Relaxed crystal structures

Ca8In3 (P-1), relaxed in r2SCAN:
{"group": "P-1", "cell": {"a": 9.583, "b": 9.661, "c": 9.727, "alpha": 69.79, "beta": 79.03, "gamma": 60.31}, "sites": [["Ca", "2i", 0.0208, 0.0994, 0.6479], ["Ca", "2i", 0.0454, 0.6219, 0.1103], ["Ca", "2i", 0.1215, 0.652, 0.7004], ["Ca", "2i", 0.2964, 0.0018, 0.1115], ["Ca", "2i", 0.3309, 0.2023, 0.3504], ["Ca", "2i", 0.3329, 0.2083, 0.7039], ["Ca", "2i", 0.3477, 0.731, 0.893], ["Ca", "2i", 0.4004, 0.5615, 0.3287], ["In", "1a", 0, 0, 0], ["In", "1g", 0, 0.5, 0.5], ["In", "2i", 0.3365, 0.34, 0.9736], ["In", "2i", 0.336, 0.8376, 0.5]]}

Co3Ni7 (C2/m), relaxed in r2SCAN:
{"group": "C2/m", "cell": {"a": 12.503, "b": 3.484, "c": 4.932, "beta": 99.43}, "sites": [["Co", "2a", 0, 0, 0], ["Co", "4i", 0.2034, 0, 0.5995], ["Ni", "2c", 0, 0, 0.5], ["Ni", "4i", 0.1989, 0, 0.0984], ["Ni", "4i", 0.4002, 0, 0.7001], ["Ni", "4i", 0.401, 0, 0.2025]]}

NiSi (Pnma), relaxed in r2SCAN:
{"group": "Pnma", "cell": {"a": 5.104, "b": 3.354, "c": 5.558}, "sites": [["Ni", "4c", 0.0078, 0.25, 0.1888], ["Si", "4c", 0.1787, 0.25, 0.5841]]}
